Relaxed surfaces of Cu14ZnIn (P4/mmm)

Miller indices refer to the conventional cell with roughly a = 5.3 Å, c = 7.2 Å. A slab's termination, or an adsorbate's site, needn't be the most stable one. Unless it was free, the lattice is the bulk crystal's, which may come from another functional.

A (101) slab with O added as an adsorbate (Cu56In4OZn4), relaxed in RPBE with the first 32 atoms held:
65
Lattice="5.3281 9.139 0 -5.3281 9.139 0 0 0 20.9261" pbc="T T F"
In -2.664 10.579 5.485
In 2.664 10.579 5.485
Cu 0 1.459 6.042
Cu -1.315 3.769 6.046
Cu 1.315 3.769 6.046
Cu -2.664 5.994 6.002
Cu 0 5.992 5.974
Cu 2.664 5.994 6.002
Cu -4.013 8.236 6
Cu -1.315 8.236 6
Cu 1.315 8.236 6
Cu 4.013 8.236 6
Cu 0 10.598 6.042
Cu -1.315 12.908 6.046
Cu 1.315 12.908 6.046
Cu 0 15.131 5.974
Cu -1.306 6.715 8.043
Cu 1.306 6.715 8.043
Cu -1.306 15.854 8.043
Cu 1.306 15.854 8.043
Cu 0 4.48 8.11
Cu -2.664 9.049 8.11
Zn 0 9.049 8.11
Cu 2.664 9.049 8.11
Cu -2.664 13.619 8.11
Cu 0 13.619 8.11
Cu 2.664 13.619 8.11
Zn 0 18.188 8.11
Cu -1.306 2.244 8.177
Cu 1.306 2.244 8.177
Cu -1.306 11.383 8.177
Cu 1.306 11.383 8.177
Cu -1.3 5.145 10.209
Cu 1.3 5.145 10.209
Cu 0 7.479 10.223
Cu -1.299 9.853 10.248
Cu 1.299 9.853 10.248
Cu -2.66 12.085 10.235
Cu 2.66 12.085 10.235
Cu 0 16.618 10.232
Cu 0 2.942 10.256
In -2.678 7.485 10.316
In 2.678 7.485 10.316
Cu -4.017 9.845 10.268
Cu 4.017 9.845 10.268
Cu 0 12.075 10.257
Cu -1.287 14.293 10.252
Cu 1.287 14.293 10.252
Cu 0 1.449 12.327
Cu -1.329 3.631 12.338
Cu 1.329 3.631 12.338
Cu -2.642 10.533 12.323
Cu 2.642 10.533 12.323
Cu -1.349 12.753 12.339
Cu 1.349 12.753 12.339
Cu -2.592 5.808 12.414
Cu 2.592 5.808 12.414
Cu 0 10.535 12.355
Zn 0 5.957 12.52
Cu -1.276 8.292 12.461
Cu 1.276 8.292 12.461
Cu -3.941 8.357 12.592
Cu 3.941 8.357 12.592
Zn 0 14.886 12.674
O 0 16.592 13.568

A (001) slab with N added as an adsorbate (Cu14InNZn), relaxed in RPBE with the first 8 atoms held:
17
Lattice="5.3281 0 0 0 5.3281 0 0 0 19.8294" pbc="T T F"
In 2.664 2.664 5.559
Zn 0 0 5.991
Cu 2.664 0 6.087
Cu 0 2.664 6.087
Cu 1.306 1.306 7.856
Cu 4.022 1.306 7.856
Cu 1.306 4.022 7.856
Cu 4.022 4.022 7.856
Cu 0 0 9.646
Cu 0 2.664 9.602
Cu 2.664 2.664 9.579
Cu 2.664 0 9.69
Cu 1.354 1.319 11.425
Cu 3.974 1.319 11.425
Cu 1.354 4.01 11.425
Cu 3.974 4.01 11.425
N 0 2.664 11.794

A (001) slab with N added as an adsorbate (Cu14InNZn), relaxed in RPBE with the first 8 atoms held:
17
Lattice="5.3281 0 0 0 5.3281 0 0 0 19.8294" pbc="T T F"
Cu 1.33 1.33 5.982
Cu 3.998 1.33 5.982
Cu 1.33 3.998 5.982
Cu 3.998 3.998 5.982
Cu 0 0 7.697
Cu 2.664 0 7.697
Cu 0 2.664 7.697
Cu 2.664 2.664 7.697
Cu 1.341 1.346 9.448
Cu 3.982 3.987 9.448
Cu 3.977 1.351 9.507
Cu 1.356 3.972 9.463
Cu 0.024 2.65 11.213
Cu 2.678 5.304 11.213
Zn 5.221 0.107 11.313
N 1.249 4.079 11.726
In 2.798 2.53 12.134

A (101) slab with N added as an adsorbate (Cu28In2NZn2), relaxed in RPBE with the first 16 atoms held:
33
Lattice="5.3281 0 0 0 9.139 0 0 0 20.9261" pbc="T T F"
In 2.664 1.44 5.485
Cu 0 1.459 6.042
Cu 1.315 3.769 6.046
Cu 4.013 3.769 6.046
Cu 0 5.992 5.974
Cu 2.664 5.994 6.002
Cu 1.315 8.236 6
Cu 4.013 8.236 6
Cu 1.306 6.715 8.043
Cu 4.022 6.715 8.043
Cu 0 4.48 8.11
Cu 2.664 4.48 8.11
Zn 0 9.049 8.11
Cu 2.664 9.049 8.11
Cu 1.306 2.244 8.177
Cu 4.022 2.244 8.177
Cu 4.015 0.727 10.217
Cu 2.647 2.961 10.217
Cu 1.318 5.141 10.175
Cu 4.06 5.171 10.226
Cu 1.3 0.729 10.259
Cu 5.275 2.971 10.272
Cu 0.031 7.452 10.289
In 2.683 7.48 10.334
Cu 2.734 1.454 12.291
Cu 5.324 1.515 12.323
Cu 1.197 3.598 12.326
Cu 3.839 3.77 12.425
Cu 4.271 8.472 12.42
Cu 1.463 8.492 12.503
Zn 0.633 6.1 12.687
Cu 3.404 6.274 12.705
N 2.305 4.841 13.123

A (101) slab with N added as an adsorbate (Cu28In2NZn2), relaxed in RPBE with the first 16 atoms held:
33
Lattice="5.3281 0 0 0 9.139 0 0 0 20.9261" pbc="T T F"
In 2.664 1.44 5.485
Cu 0 1.459 6.042
Cu 1.315 3.769 6.046
Cu 4.013 3.769 6.046
Cu 0 5.992 5.974
Cu 2.664 5.994 6.002
Cu 1.315 8.236 6
Cu 4.013 8.236 6
Cu 1.306 6.715 8.043
Cu 4.022 6.715 8.043
Cu 0 4.48 8.11
Cu 2.664 4.48 8.11
Zn 0 9.049 8.11
Cu 2.664 9.049 8.11
Cu 1.306 2.244 8.177
Cu 4.022 2.244 8.177
Cu 2.637 2.966 10.226
Cu 5.308 2.958 10.223
Cu 1.266 5.192 10.239
Cu 3.995 5.159 10.192
Cu 0.058 7.507 10.231
Cu 1.337 0.693 10.293
Cu 4.04 0.738 10.259
In 2.726 7.494 10.356
Cu 0.15 1.519 12.334
Cu 2.743 1.5 12.322
Cu 1.252 3.671 12.297
Cu 3.958 3.677 12.294
Cu 2.371 5.743 12.55
Zn 5.077 6.019 12.539
Cu 4.424 8.556 12.503
Cu 1.66 8.354 12.719
N 3.279 7.25 13.128

A (101) slab with N added as an adsorbate (Cu28In2NZn2), relaxed in RPBE with the first 16 atoms held:
33
Lattice="5.3281 0 0 0 9.139 0 0 0 20.9261" pbc="T T F"
In 2.664 1.44 5.485
Cu 0 1.459 6.042
Cu 1.315 3.769 6.046
Cu 4.013 3.769 6.046
Cu 0 5.992 5.974
Cu 2.664 5.994 6.002
Cu 1.315 8.236 6
Cu 4.013 8.236 6
Cu 1.306 6.715 8.043
Cu 4.022 6.715 8.043
Cu 0 4.48 8.11
Cu 2.664 4.48 8.11
Zn 0 9.049 8.11
Cu 2.664 9.049 8.11
Cu 1.306 2.244 8.177
Cu 4.022 2.244 8.177
Cu 5.294 7.429 10.137
Cu 0.012 2.983 10.238
Cu 2.694 2.954 10.248
Cu 1.286 5.172 10.191
Cu 3.988 5.175 10.198
Cu 1.394 0.776 10.259
Cu 4.136 0.679 10.383
In 2.618 7.526 10.387
Cu 1.44 3.751 12.292
Cu 4.022 3.754 12.316
Cu 0.819 8.383 12.426
Cu 2.796 1.476 12.458
Cu 0.298 1.736 12.462
Cu 2.533 5.85 12.473
Zn 5.228 5.961 12.528
N 4.417 0.364 12.559
Cu 3.514 7.939 12.948
